Relaxed surfaces of Sb2TeS2 (Pnma)

Miller indices refer to the conventional cell with roughly a = 11.7 Å, b = 4.0 Å, c = 11.8 Å. A slab's termination, or an adsorbate's site, needn't be the most stable one. Unless it was free, the lattice is the bulk crystal's, which may come from another functional.

A (100) slab (8 S, 8 Sb and 4 Te atoms), relaxed in r2SCAN+D4:
20
Lattice="4.0002 0 0 0 11.7133 0 0 0 25.3118" pbc="T T F"
S 3 1.987 7.162
Te 1 5.224 7.533
Sb 1 0.385 7.905
Sb 3 3.838 8.949
S 3 10.287 8.989
Sb 1 8.076 9.945
S 1 1.342 10.134
Te 3 6.467 11.174
Sb 3 11.338 11.201
S 1 9.622 11.903
S 3 3.765 13.409
Te 1 0.611 14.138
Sb 1 5.481 14.111
S 3 7.199 15.178
Sb 3 2.219 15.367
S 1 4.43 16.323
Sb 1 9.695 16.363
Sb 3 6.242 17.407
Te 3 11.08 17.778
S 1 7.844 18.15

A (201) slab (16 S, 16 Sb and 8 Te atoms), relaxed in r2SCAN+D4 with the first 19 atoms held:
40
Lattice="4.0002 0 0 0 26.6449 0 0 0 28.0391" pbc="T T F"
S 3 8.819 11.441
Sb 1 21.917 12.72
Sb 1 17.374 12.814
Te 1 3.749 12.873
Sb 3 10.773 12.925
S 3 19.393 12.93
S 3 15.557 13.011
Te 3 23.881 13.146
Sb 1 7.265 13.441
S 3 0.683 13.852
S 1 9.616 14.34
Sb 3 3.033 14.751
Te 1 13.063 15.045
S 1 21.386 15.181
Te 3 6.55 15.319
S 1 17.55 15.261
Sb 1 26.17 15.267
Sb 3 19.569 15.378
Sb 3 15.027 15.471
Sb 1 5.631 7.203
Sb 1 1.01 7.313
S 3 3.032 7.396
Te 3 7.605 7.361
S 3 25.848 7.446
Te 1 14.496 7.686
S 3 11.172 8.356
Sb 3 13.469 9.361
Te 1 23.203 9.38
S 1 5.086 9.621
S 1 1.213 9.736
Sb 1 9.915 9.692
Sb 3 3.23 9.828
Sb 3 25.144 9.864
S 1 11.791 11.256
S 3 24.968 16.829
S 1 1.308 16.918
Sb 1 23.123 18.491
Sb 3 0.009 18.562
S 1 25.294 19.78
Te 3 21.854 19.996
